Relaxed structures from a DFT study of Ga on Si's site at the Si core of the basal 90° Shockley partial in SiC (P63mc)

They can include metastable forms and reference structures, such as a clean host or a free molecule. Learned potentials proposed many of the starting structures, and made any amorphous part.

The defect in the dipole's cell (C448GaSi447, charge -1), relaxed in r2SCAN:
896
Lattice="19.5527 -20.1928 -1.5565 17.7566 20.1928 1.5522 0 0 12.3107" pbc="T T T"
Si 8.974 -2.386 -0.185
C 8.889 -5.503 -0.063
C 17.581 -17.965 -0.014
Si 19.371 -17.342 -0.01
C 19.456 -15.449 -0.011
Si 15.939 -14.795 -0.011
Si 21.244 -14.824 -0.012
C 15.972 -12.904 -0.011
C 21.284 -12.922 -0.013
Si 14.206 -12.274 -0.012
Si 19.512 -12.288 -0.012
Si 24.853 -12.309 -0.02
C 14.205 -10.4 -0.012
C 19.52 -10.397 -0.011
C 24.866 -10.399 -0.014
Si 12.429 -9.79 -0.014
Si 17.742 -9.765 -0.011
Si 23.084 -9.755 -0.012
Si 28.433 -9.759 -0.016
C 12.411 -7.915 -0.019
C 17.72 -7.873 -0.01
C 23.075 -7.847 -0.009
C 28.442 -7.831 -0.009
Si 8.883 -7.353 -0.035
Si 14.171 -7.282 -0.012
Si 19.49 -7.24 -0.009
Si 24.858 -7.196 -0.008
Si 30.234 -7.203 -0.017
C 14.129 -5.405 -0.009
C 19.435 -5.352 -0.007
C 24.828 -5.289 -0.004
C 30.261 -5.288 -0.021
Si 10.644 -4.887 -0.019
Si 5.409 -4.812 -0.021
Si 15.875 -4.747 -0.006
Si 21.202 -4.705 -0.009
Si 32.08 -4.687 -0.012
Si 26.617 -4.611 0.028
C 10.652 -3.055 -0.009
C 5.491 -2.926 -0.019
C 15.773 -2.857 0.001
C 21.085 -2.812 -0.01
C 32.165 -2.783 -0.017
Si 13.989 -2.253 0.003
Si 3.791 -2.238 0.01
Si 19.269 -2.196 -0.005
Si 24.625 -2.111 0.001
Si 30.373 -2.105 -0.029
C 13.783 -0.366 0.028
C 19.052 -0.312 -0.002
C 36.014 -0.303 -0.007
C 26.561 -2.685 0.085
C 4.056 -0.345 0.071
Si 5.933 0.243 0.122
Si 11.991 0.229 0.071
Si 27.182 0.544 0.353
Si 9.406 0.205 1.202
C 8.072 -3.027 1.362
Ga 25.112 0.504 1.433
C 8.968 2.096 1.413
C 20.233 -17.98 1.533
C 22.121 -15.466 1.529
C 16.808 -15.432 1.527
Si 23.92 -14.851 1.521
Si 18.585 -14.808 1.527
C 13.328 -12.881 1.528
C 18.624 -12.912 1.527
C 23.954 -12.939 1.521
Si 16.857 -12.281 1.526
Si 22.179 -12.295 1.525
C 11.55 -10.408 1.527
C 16.86 -10.398 1.527
C 22.191 -10.396 1.527
C 27.54 -10.409 1.522
Si 9.772 -9.807 1.524
Si 15.084 -9.776 1.527
Si 20.408 -9.762 1.528
Si 25.76 -9.753 1.525
C 9.765 -7.941 1.511
C 15.063 -7.892 1.526
C 20.39 -7.863 1.53
C 25.762 -7.833 1.529
Si 11.529 -7.325 1.526
Si 16.824 -7.256 1.529
Si 22.167 -7.224 1.53
Si 27.548 -7.183 1.534
C 6.257 -5.455 1.516
C 11.509 -5.463 1.529
C 16.772 -5.371 1.532
C 22.117 -5.333 1.532
C 27.555 -5.267 1.546
Si 8.03 -4.877 1.457
Si 13.242 -4.786 1.529
Si 18.527 -4.725 1.532
Si 23.891 -4.671 1.534
Si 29.382 -4.651 1.532
C 2.89 -2.871 1.541
C 13.167 -2.896 1.542
C 18.412 -2.833 1.535
C 23.773 -2.785 1.538
C 29.453 -2.757 1.532
Si 6.373 -2.358 1.526
Si 11.396 -2.311 1.526
Si 16.612 -2.216 1.542
Si 21.943 -2.17 1.533
Si 33.117 -2.172 1.526
C 21.692 -0.293 1.532
C 33.364 -0.28 1.499
Si 19.901 0.326 1.54
Si 35.162 0.336 1.523
Si 29.931 0.395 1.523
C 14.382 2.178 1.55
C 19.726 2.22 1.543
Si 5.183 2.797 1.544
Si 10.753 2.758 1.515
Si 16.156 2.821 1.546
Si 21.478 2.857 1.541
Si 31.858 2.895 1.543
C 5.25 4.697 1.535
C 10.688 4.66 1.53
C 16.068 4.713 1.543
C 21.398 4.748 1.546
C 31.924 4.782 1.542
Si 7.057 5.309 1.508
Si 12.47 5.316 1.539
Si 17.841 5.354 1.543
Si 28.428 5.464 1.547
C 7.078 7.23 1.526
C 12.444 7.227 1.54
C 17.798 7.251 1.543
C 23.118 7.286 1.548
C 28.43 7.33 1.542
Si 10.655 7.855 1.537
Si 16.014 7.87 1.543
Si 21.343 7.886 1.545
Si 26.652 7.915 1.548
C 10.658 9.773 1.541
C 16.007 9.765 1.544
C 21.328 9.766 1.543
C 26.644 9.779 1.538
Si 14.23 10.403 1.543
Si 19.559 10.396 1.543
Si 24.867 10.383 1.54
C 14.252 12.309 1.546
C 19.572 12.288 1.544
C 24.866 12.252 1.535
Si 16.04 12.93 1.546
Si 21.347 12.898 1.542
C 16.097 14.824 1.549
C 21.39 14.781 1.543
Si 17.892 15.45 1.549
Si 27.651 -2.081 1.602
C 11.155 -0.42 1.592
C 1.346 -0.317 1.55
C 16.39 -0.331 1.559
Si 3.153 0.303 1.567
Si 14.571 0.285 1.583
C 3.354 2.194 1.55
C 30.088 2.291 1.556
C 24.911 2.474 1.559
Si 26.653 2.995 1.595
C 26.676 4.861 1.572
Si 23.151 5.402 1.552
C 18.006 17.346 1.555
Si 16.257 17.995 1.552
C 28.177 -0.237 1.731
C 6.746 -0.522 1.758
C 8.277 -0.526 2.471
Si 8.809 -2.357 2.905
Si 8.883 -7.34 3.045
C 8.878 -5.479 3.02
Si 10.618 -4.831 3.049
C 30.828 -0.247 3.015
Si 7.942 2.72 2.971
C 7.955 4.642 3.026
C 17.577 -17.964 3.065
Si 19.367 -17.341 3.069
C 19.454 -15.448 3.067
Si 15.949 -14.782 3.067
Si 21.242 -14.822 3.066
C 15.978 -12.897 3.067
C 21.283 -12.921 3.064
Si 14.208 -12.277 3.068
Si 19.511 -12.288 3.066
Si 24.855 -12.311 3.058
C 14.207 -10.403 3.067
C 19.52 -10.397 3.067
C 24.867 -10.4 3.063
Si 12.432 -9.794 3.064
Si 17.741 -9.766 3.067
Si 23.084 -9.756 3.066
Si 28.433 -9.758 3.064
C 12.418 -7.925 3.06
C 17.719 -7.874 3.068
C 23.076 -7.847 3.068
C 28.442 -7.83 3.073
Si 14.173 -7.283 3.063
Si 19.489 -7.241 3.069
Si 24.858 -7.197 3.068
Si 30.234 -7.203 3.075
C 14.132 -5.406 3.064
C 19.433 -5.353 3.071
C 24.83 -5.292 3.071
C 30.263 -5.288 3.083
Si 5.41 -4.818 3.065
Si 15.874 -4.746 3.071
Si 21.2 -4.707 3.071
Si 32.087 -4.695 3.073
Si 26.618 -4.613 3.075
C 5.497 -2.94 3.073
C 10.575 -2.936 3.056
C 15.769 -2.853 3.078
C 21.079 -2.817 3.072
C 32.184 -2.801 3.078
C 26.565 -2.685 3.078
Si 3.786 -2.248 3.08
Si 13.98 -2.247 3.085
Si 19.266 -2.198 3.075
Si 24.661 -2.113 3.06
Si 30.41 -2.107 3.067
C 13.698 -0.365 3.14
C 3.974 -0.349 3.109
C 19.044 -0.315 3.073
C 24.345 -0.281 3.091
C 36.004 -0.302 3.074
Si 5.766 0.241 3.146
Si 0.505 0.321 3.093
Si 17.249 0.311 3.086
Si 22.56 0.347 3.062
Si 32.566 0.361 3.052
C 6.069 2.131 3.067
C 11.662 2.121 3.086
C 17.07 2.205 3.082
C 22.357 2.243 3.085
C 32.714 2.256 3.076
C 27.529 2.381 3.145
Si 2.488 2.831 3.092
Si 13.454 2.783 3.09
Si 18.829 2.841 3.079
Si 24.076 2.936 3.095
Si 34.486 2.871 3.076
Si 29.274 2.999 3.09
C 13.377 4.682 3.08
C 18.741 4.73 3.081
C 24.026 4.816 3.112
C 29.303 4.854 3.082
Si 9.76 5.28 3.064
Si 15.159 5.335 3.082
Si 20.504 5.371 3.083
Si 25.782 5.445 3.104
Si 31.07 5.436 3.081
C 9.759 7.209 3.075
C 15.122 7.239 3.082
C 20.463 7.263 3.083
C 25.77 7.315 3.091
Si 7.979 7.865 3.069
Si 13.334 7.861 3.081
Si 18.685 7.877 3.082
Si 23.994 7.903 3.087
Si 29.311 7.92 3.082
C 13.332 9.768 3.083
C 18.672 9.766 3.082
C 23.983 9.772 3.08
Si 11.553 10.421 3.081
Si 16.899 10.399 3.082
Si 22.211 10.39 3.081
C 11.569 12.344 3.084
C 16.919 12.298 3.084
C 22.217 12.272 3.08
Si 18.7 12.918 3.084
Si 23.991 12.868 3.074
Si 13.366 12.952 3.084
C 18.754 14.808 3.086
C 13.412 14.852 3.085
Si 20.539 15.427 3.084
Si 15.222 15.468 3.087
C 15.33 17.366 3.088
Si 18.912 17.979 3.094
Si 11.821 0.22 3.187
Si 27.868 0.566 3.432
Si 8.34 0.214 4.293
C 8.058 -3.006 4.496
Si 29.964 0.541 4.468
C 8.796 2.082 4.502
C 20.232 -17.978 4.606
Si 22.038 -17.359 4.61
C 22.12 -15.464 4.603
C 16.806 -15.434 4.606
Si 18.584 -14.81 4.607
Si 23.92 -14.849 4.596
C 13.323 -12.889 4.606
C 18.624 -12.913 4.606
C 23.954 -12.939 4.597
Si 16.857 -12.281 4.606
Si 22.179 -12.295 4.602
C 11.55 -10.409 4.603
C 16.86 -10.397 4.606
C 22.191 -10.396 4.604
C 27.539 -10.41 4.599
Si 9.773 -9.809 4.598
Si 15.084 -9.774 4.605
Si 20.409 -9.761 4.605
Si 25.761 -9.753 4.603
C 9.766 -7.944 4.584
C 15.062 -7.89 4.604
C 20.391 -7.863 4.607
C 25.761 -7.832 4.607
Si 11.528 -7.322 4.589
Si 16.824 -7.255 4.606
Si 22.168 -7.224 4.607
Si 27.544 -7.175 4.612
C 6.257 -5.462 4.597
C 11.507 -5.457 4.582
C 16.77 -5.371 4.609
C 22.121 -5.332 4.61
C 27.534 -5.243 4.624
Si 8.021 -4.868 4.556
Si 13.248 -4.798 4.603
Si 18.526 -4.725 4.61
Si 23.899 -4.674 4.612
Si 29.337 -4.6 4.608
C 2.892 -2.865 4.621
C 13.181 -2.917 4.613
C 18.409 -2.834 4.613
C 23.799 -2.787 4.613
C 29.338 -2.629 4.604
Si 11.415 -2.364 4.626
Si 6.377 -2.299 4.609
Si 16.612 -2.216 4.617
Si 21.947 -2.172 4.608
Si 33.128 -2.173 4.608
C 1.361 -0.317 4.641
C 16.403 -0.331 4.624
C 21.674 -0.295 4.591
C 33.366 -0.282 4.607
Si 14.596 0.287 4.64
Si 19.888 0.325 4.607
Si 35.161 0.337 4.617
Si 25.098 0.376 4.612
C 3.369 2.189 4.634
C 14.397 2.181 4.623
C 19.719 2.22 4.619
C 24.956 2.283 4.636
C 30.143 2.392 4.619
Si 10.684 2.685 4.598
Si 5.203 2.783 4.627
Si 16.163 2.824 4.621
Si 21.467 2.861 4.616
Si 31.891 2.936 4.616
C 10.655 4.62 4.61
C 5.257 4.687 4.615
C 16.072 4.714 4.62
C 21.392 4.751 4.624
C 26.662 4.834 4.648
C 31.943 4.81 4.618
Si 7.064 5.295 4.588
Si 12.453 5.296 4.616
Si 17.843 5.355 4.62
Si 23.14 5.421 4.63
Si 28.424 5.446 4.629
C 7.081 7.222 4.604
C 12.436 7.216 4.618
C 17.8 7.252 4.621
C 23.112 7.297 4.628
C 28.426 7.317 4.623
Si 10.653 7.856 4.614
Si 16.015 7.87 4.62
Si 21.339 7.891 4.623
Si 26.651 7.914 4.626
C 10.658 9.773 4.618
C 16.007 9.766 4.621
C 21.326 9.769 4.62
C 26.644 9.776 4.616
Si 14.23 10.405 4.62
Si 19.557 10.397 4.621
Si 24.869 10.384 4.617
C 14.252 12.312 4.622
C 19.571 12.287 4.622
C 24.867 12.256 4.612
Si 16.041 12.931 4.623
Si 21.346 12.898 4.62
C 16.096 14.825 4.625
C 21.389 14.779 4.621
Si 17.892 15.451 4.626
C 18.005 17.35 4.632
Si 16.254 17.995 4.629
Si 27.371 -2.058 4.67
C 6.594 -0.402 4.687
Si 3.18 0.298 4.666
Si 26.665 2.968 4.671
C 11.024 -0.534 4.836
C 26.889 -0.229 4.794
C 9.482 -0.554 5.513
Si 8.974 -2.386 5.97
C 17.581 -17.965 6.141
Si 19.371 -17.342 6.146
C 19.456 -15.449 6.144
Si 15.939 -14.795 6.144
Si 21.244 -14.824 6.144
C 15.971 -12.905 6.144
C 21.284 -12.922 6.142
Si 14.205 -12.275 6.143
Si 19.512 -12.288 6.143
Si 24.853 -12.309 6.135
C 14.205 -10.401 6.143
C 19.52 -10.397 6.144
C 24.866 -10.4 6.141
Si 12.429 -9.79 6.141
Si 17.742 -9.765 6.144
Si 23.084 -9.756 6.143
Si 28.433 -9.759 6.139
C 12.411 -7.916 6.136
C 17.719 -7.873 6.145
C 23.075 -7.848 6.146
C 28.443 -7.832 6.145
Si 8.883 -7.353 6.12
Si 14.171 -7.282 6.143
Si 19.489 -7.241 6.146
Si 24.859 -7.199 6.148
Si 30.234 -7.203 6.138
C 8.89 -5.503 6.092
C 14.129 -5.405 6.146
C 19.434 -5.353 6.148
C 30.261 -5.288 6.133
Si 10.644 -4.887 6.136
Si 5.409 -4.812 6.134
Si 15.874 -4.748 6.149
Si 21.2 -4.707 6.148
Si 32.081 -4.688 6.143
C 10.652 -3.055 6.146
C 5.491 -2.925 6.136
C 21.079 -2.814 6.148
C 32.165 -2.783 6.138
Si 30.374 -2.105 6.124
C 24.229 -0.265 6.124
C 36.014 -0.303 6.149
C 30.647 -0.215 6.076
Si 22.485 0.346 6.134
Si 32.496 0.371 6.122
C 11.688 2.122 6.142
Si 7.953 2.723 6.09
C 7.958 4.645 6.125
Si 9.76 5.284 6.144
Si 7.979 7.864 6.146
C 24.829 -5.293 6.155
Si 26.617 -4.617 6.185
C 15.772 -2.857 6.156
C 26.561 -2.685 6.246
Si 13.989 -2.253 6.158
Si 3.791 -2.238 6.166
Si 19.264 -2.197 6.152
Si 24.633 -2.117 6.171
C 13.783 -0.366 6.182
C 4.056 -0.345 6.226
C 19.046 -0.313 6.157
Si 11.991 0.229 6.226
Si 0.5 0.323 6.167
Si 17.239 0.31 6.168
C 6.1 2.14 6.183
C 17.067 2.204 6.164
C 22.344 2.245 6.155
C 32.701 2.257 6.154
C 27.515 2.356 6.225
Si 13.466 2.795 6.153
Si 18.827 2.839 6.16
Si 24.067 2.931 6.155
Si 29.266 2.946 6.173
Si 34.481 2.867 6.157
C 13.382 4.689 6.155
C 18.74 4.729 6.161
C 24.027 4.804 6.161
C 29.294 4.821 6.168
Si 15.162 5.338 6.157
Si 20.502 5.37 6.162
Si 25.782 5.441 6.179
Si 31.062 5.424 6.159
C 9.759 7.211 6.152
C 15.124 7.24 6.158
C 20.462 7.262 6.162
C 25.769 7.311 6.167
Si 13.335 7.86 6.156
Si 18.684 7.877 6.161
Si 23.993 7.903 6.164
Si 29.309 7.919 6.159
C 13.334 9.765 6.158
C 18.672 9.766 6.16
C 23.984 9.772 6.158
Si 11.556 10.416 6.158
Si 16.899 10.399 6.16
Si 22.212 10.39 6.159
C 11.575 12.332 6.162
C 16.919 12.298 6.162
C 22.217 12.271 6.158
Si 13.369 12.95 6.163
Si 18.7 12.919 6.161
Si 23.991 12.865 6.153
C 13.418 14.848 6.166
C 18.754 14.809 6.164
Si 20.54 15.43 6.163
Si 15.225 15.467 6.165
C 15.337 17.364 6.169
Si 18.914 17.98 6.174
Si 5.933 0.243 6.277
Si 27.166 0.539 6.519
Si 9.406 0.205 7.357
C 8.072 -3.027 7.518
Si 8.03 -4.877 7.612
Si 25.077 0.532 7.565
C 8.968 2.096 7.568
C 20.233 -17.98 7.688
C 22.121 -15.466 7.684
C 16.808 -15.432 7.681
Si 23.92 -14.851 7.677
Si 18.585 -14.808 7.682
C 13.327 -12.881 7.683
C 18.624 -12.913 7.682
C 23.954 -12.94 7.676
Si 16.857 -12.281 7.681
Si 22.179 -12.295 7.68
C 11.55 -10.409 7.681
C 16.86 -10.398 7.682
C 22.191 -10.396 7.682
C 27.541 -10.41 7.677
Si 9.773 -9.808 7.679
Si 15.084 -9.776 7.682
Si 20.408 -9.762 7.683
Si 25.761 -9.755 7.68
C 9.765 -7.942 7.666
C 15.062 -7.893 7.681
C 20.39 -7.864 7.685
C 25.763 -7.837 7.684
Si 11.529 -7.325 7.681
Si 16.824 -7.256 7.684
Si 22.167 -7.226 7.685
Si 27.549 -7.187 7.689
C 6.257 -5.455 7.671
C 11.508 -5.463 7.684
C 16.771 -5.371 7.687
C 22.117 -5.334 7.687
C 27.557 -5.269 7.701
Si 13.242 -4.786 7.685
Si 18.526 -4.726 7.688
Si 23.891 -4.678 7.69
Si 29.384 -4.654 7.687
C 2.89 -2.871 7.696
C 13.167 -2.895 7.697
C 18.408 -2.834 7.691
C 23.771 -2.788 7.693
C 29.456 -2.759 7.687
Si 6.373 -2.358 7.681
Si 11.396 -2.31 7.681
Si 16.609 -2.216 7.697
Si 21.935 -2.176 7.691
Si 33.117 -2.172 7.681
C 11.155 -0.42 7.747
C 1.347 -0.317 7.706
C 16.385 -0.331 7.714
C 21.686 -0.295 7.69
C 33.363 -0.28 7.654
Si 3.153 0.303 7.723
Si 14.569 0.285 7.738
Si 19.891 0.326 7.698
Si 35.162 0.336 7.679
Si 29.926 0.394 7.675
C 3.354 2.194 7.706
C 14.381 2.178 7.705
C 19.724 2.22 7.699
C 30.085 2.289 7.711
C 24.91 2.386 7.71
Si 5.183 2.797 7.699
Si 10.753 2.758 7.67
Si 16.155 2.821 7.701
Si 21.472 2.862 7.698
Si 31.857 2.893 7.698
C 5.25 4.697 7.69
C 10.688 4.66 7.686
C 16.067 4.713 7.698
C 21.395 4.75 7.702
C 26.665 4.848 7.728
C 31.922 4.78 7.698
Si 7.057 5.309 7.663
Si 12.47 5.316 7.694
Si 17.839 5.354 7.699
Si 23.149 5.401 7.708
Si 28.425 5.457 7.703
C 7.078 7.23 7.682
C 12.444 7.227 7.696
C 17.797 7.251 7.699
C 23.118 7.284 7.703
C 28.426 7.323 7.698
Si 10.655 7.855 7.693
Si 16.014 7.87 7.698
Si 21.342 7.886 7.7
Si 26.65 7.914 7.703
C 10.658 9.773 7.696
C 16.007 9.765 7.699
C 21.329 9.766 7.698
C 26.644 9.778 7.694
Si 14.23 10.403 7.699
Si 19.559 10.396 7.699
Si 24.868 10.384 7.696
C 14.252 12.309 7.701
C 19.572 12.287 7.7
C 24.866 12.252 7.69
Si 16.04 12.93 7.701
Si 21.348 12.898 7.697
C 16.097 14.824 7.704
C 21.39 14.781 7.698
Si 17.892 15.45 7.704
C 18.006 17.346 7.71
Si 16.257 17.995 7.707
Si 27.658 -2.091 7.76
Si 26.661 2.989 7.756
C 6.746 -0.522 7.913
C 28.159 -0.239 7.88
C 8.277 -0.526 8.627
Si 8.809 -2.357 9.061
Si 7.942 2.72 9.127
C 17.577 -17.964 9.22
Si 19.367 -17.341 9.224
C 19.454 -15.448 9.222
Si 15.95 -14.782 9.221
Si 21.241 -14.823 9.221
C 15.978 -12.896 9.222
C 21.283 -12.921 9.22
Si 14.209 -12.276 9.223
Si 19.511 -12.288 9.221
Si 24.855 -12.311 9.213
C 14.207 -10.403 9.221
C 19.52 -10.397 9.222
C 24.867 -10.401 9.219
Si 12.432 -9.794 9.219
Si 17.741 -9.767 9.222
Si 23.084 -9.757 9.221
Si 28.433 -9.759 9.219
C 12.418 -7.925 9.214
C 17.718 -7.875 9.223
C 23.076 -7.848 9.223
C 28.443 -7.831 9.229
Si 8.883 -7.34 9.201
Si 14.173 -7.283 9.218
Si 19.488 -7.242 9.224
Si 24.86 -7.201 9.223
Si 30.234 -7.204 9.23
C 8.878 -5.479 9.175
C 14.132 -5.406 9.22
C 19.432 -5.354 9.226
C 24.833 -5.298 9.222
C 30.263 -5.289 9.238
Si 5.41 -4.818 9.22
Si 10.618 -4.831 9.205
Si 15.874 -4.746 9.226
Si 21.198 -4.708 9.227
Si 32.087 -4.696 9.229
Si 26.621 -4.62 9.23
C 5.497 -2.94 9.228
C 10.575 -2.936 9.211
C 15.768 -2.853 9.234
C 21.074 -2.818 9.227
C 32.185 -2.802 9.233
C 26.571 -2.691 9.231
Si 3.786 -2.248 9.236
Si 13.98 -2.247 9.241
Si 19.262 -2.198 9.23
Si 24.677 -2.12 9.201
Si 30.412 -2.11 9.224
C 19.036 -0.315 9.228
C 36.003 -0.302 9.23
C 24.411 -0.239 9.151
C 30.822 -0.249 9.167
Si 0.504 0.321 9.248
Si 17.244 0.311 9.241
Si 22.554 0.355 9.21
Si 32.563 0.361 9.206
C 6.069 2.131 9.222
C 11.662 2.121 9.241
C 17.069 2.205 9.238
C 22.355 2.246 9.238
C 32.713 2.256 9.23
Si 2.488 2.831 9.248
Si 13.454 2.783 9.245
Si 18.827 2.842 9.236
Si 34.485 2.87 9.231
Si 29.275 2.998 9.247
C 7.955 4.642 9.181
C 13.377 4.682 9.236
C 18.74 4.731 9.237
C 29.301 4.852 9.237
Si 9.76 5.28 9.22
Si 15.159 5.335 9.238
Si 20.502 5.372 9.239
Si 31.07 5.436 9.237
C 9.759 7.208 9.23
C 15.122 7.239 9.237
C 20.462 7.263 9.238
C 25.769 7.313 9.246
Si 7.979 7.864 9.224
Si 13.334 7.861 9.237
Si 18.684 7.877 9.237
Si 23.993 7.904 9.241
Si 29.31 7.918 9.237
C 13.332 9.768 9.238
C 18.672 9.766 9.237
C 23.984 9.772 9.235
Si 11.553 10.42 9.236
Si 16.899 10.399 9.238
Si 22.212 10.39 9.236
C 11.569 12.344 9.239
C 16.919 12.298 9.239
C 22.217 12.271 9.235
Si 18.7 12.918 9.239
Si 23.991 12.868 9.229
Si 13.366 12.952 9.239
C 18.754 14.808 9.242
C 13.413 14.852 9.24
Si 20.539 15.427 9.24
Si 15.222 15.468 9.242
C 15.33 17.366 9.243
Si 18.912 17.979 9.25
C 13.697 -0.365 9.296
C 3.974 -0.349 9.265
Si 5.766 0.241 9.301
Si 11.821 0.22 9.342
C 27.528 2.378 9.3
Si 24.075 2.924 9.265
C 24.03 4.801 9.257
Si 25.782 5.443 9.264
Si 27.876 0.563 9.587
Si 8.34 0.214 10.448
Si 29.967 0.542 10.626
C 9.766 -7.944 10.739
Si 11.528 -7.322 10.744
C 11.507 -5.457 10.737
Si 8.021 -4.868 10.711
C 8.058 -3.006 10.651
C 23.802 -2.79 10.743
C 21.676 -0.292 10.732
C 8.796 2.082 10.658
Si 7.064 5.295 10.743
C 20.232 -17.978 10.762
Si 22.038 -17.359 10.765
C 22.12 -15.464 10.758
C 16.806 -15.434 10.761
Si 18.584 -14.81 10.762
Si 23.92 -14.849 10.752
C 13.326 -12.886 10.761
C 18.624 -12.913 10.761
C 23.954 -12.939 10.752
Si 16.857 -12.281 10.762
Si 22.178 -12.295 10.757
C 11.551 -10.408 10.758
C 16.86 -10.397 10.762
C 22.191 -10.396 10.76
C 27.539 -10.41 10.755
Si 9.773 -9.808 10.754
Si 15.084 -9.774 10.76
Si 20.408 -9.761 10.761
Si 25.761 -9.753 10.758
C 15.062 -7.89 10.759
C 20.391 -7.863 10.762
C 25.761 -7.832 10.763
Si 16.824 -7.255 10.762
Si 22.168 -7.224 10.762
Si 27.544 -7.176 10.768
C 6.257 -5.462 10.752
C 16.77 -5.371 10.765
C 22.121 -5.332 10.764
C 27.535 -5.245 10.779
Si 13.248 -4.798 10.759
Si 18.526 -4.725 10.766
Si 23.901 -4.675 10.757
Si 29.338 -4.601 10.763
C 2.892 -2.865 10.776
C 13.181 -2.917 10.769
C 18.409 -2.834 10.77
C 29.341 -2.632 10.758
Si 11.415 -2.364 10.782
Si 6.377 -2.299 10.764
Si 16.612 -2.216 10.773
Si 21.952 -2.17 10.758
Si 33.128 -2.173 10.764
Si 27.375 -2.058 10.826
C 6.594 -0.402 10.843
C 1.361 -0.317 10.796
C 16.402 -0.331 10.78
C 33.364 -0.282 10.761
Si 3.18 0.298 10.822
Si 14.595 0.287 10.796
Si 19.89 0.326 10.756
Si 35.16 0.337 10.771
Si 25.112 0.373 10.762
C 3.369 2.189 10.789
C 14.397 2.181 10.779
C 19.719 2.221 10.772
C 24.96 2.281 10.793
C 30.145 2.393 10.774
Si 10.684 2.685 10.754
Si 5.203 2.782 10.783
Si 16.163 2.824 10.777
Si 21.468 2.861 10.778
Si 31.892 2.937 10.772
Si 26.669 2.969 10.833
C 10.655 4.62 10.765
C 5.257 4.687 10.77
C 16.072 4.714 10.775
C 21.393 4.751 10.776
C 26.663 4.835 10.803
C 31.943 4.81 10.773
Si 12.453 5.296 10.772
Si 17.843 5.355 10.776
Si 23.141 5.419 10.783
Si 28.425 5.447 10.787
C 7.081 7.222 10.759
C 12.436 7.216 10.773
C 17.799 7.252 10.776
C 23.113 7.296 10.777
C 28.427 7.318 10.778
Si 10.653 7.856 10.77
Si 16.015 7.87 10.776
Si 21.34 7.89 10.777
Si 26.651 7.914 10.782
C 10.658 9.773 10.774
C 16.007 9.766 10.776
C 21.326 9.769 10.775
C 26.644 9.776 10.771
Si 14.23 10.405 10.776
Si 19.557 10.396 10.776
Si 24.869 10.384 10.773
C 14.252 12.312 10.778
C 19.571 12.287 10.777
C 24.867 12.256 10.767
Si 16.04 12.931 10.778
Si 21.346 12.897 10.775
C 16.096 14.825 10.78
C 21.389 14.779 10.777
Si 17.892 15.451 10.781
C 18.005 17.35 10.787
Si 16.254 17.995 10.784
C 26.904 -0.232 10.936
C 11.024 -0.534 10.992
C 9.482 -0.554 11.668
C 24.197 -0.316 12.182
C 30.649 -0.215 12.231
Si 7.953 2.723 12.246
Si 0.5 0.323 12.322
Si 17.243 0.31 12.322
Si 22.508 0.34 12.282
Si 32.496 0.371 12.278
C 6.1 2.14 12.339
C 11.689 2.122 12.297
C 17.068 2.204 12.318
C 22.348 2.243 12.307
C 32.701 2.257 12.309
Si 13.466 2.795 12.309
Si 18.829 2.839 12.316
Si 24.073 2.934 12.326
Si 34.481 2.868 12.313
Si 29.269 2.953 12.328
C 7.958 4.645 12.281
C 13.382 4.689 12.311
C 18.741 4.729 12.316
C 24.024 4.815 12.307
C 29.3 4.828 12.323
Si 9.76 5.284 12.3
Si 15.162 5.338 12.312
Si 20.505 5.369 12.318
Si 25.782 5.442 12.337
Si 31.065 5.428 12.314
C 9.759 7.211 12.307
C 15.124 7.24 12.314
C 20.463 7.262 12.316
C 25.77 7.314 12.322
Si 7.979 7.864 12.302
Si 13.335 7.86 12.311
Si 18.685 7.877 12.316
Si 23.994 7.902 12.318
Si 29.312 7.921 12.314
C 13.334 9.765 12.313
C 18.672 9.765 12.315
C 23.983 9.772 12.312
Si 11.556 10.416 12.314
Si 16.899 10.399 12.316
Si 22.212 10.39 12.314
C 11.575 12.332 12.318
C 16.919 12.298 12.317
C 22.217 12.271 12.313
Si 13.369 12.95 12.319
Si 18.7 12.919 12.317
Si 23.991 12.865 12.308
C 13.418 14.848 12.322
C 18.754 14.809 12.319
Si 20.54 15.43 12.318
Si 15.225 15.467 12.321
C 15.337 17.364 12.324
Si 18.914 17.98 12.33
C 27.527 2.368 12.376
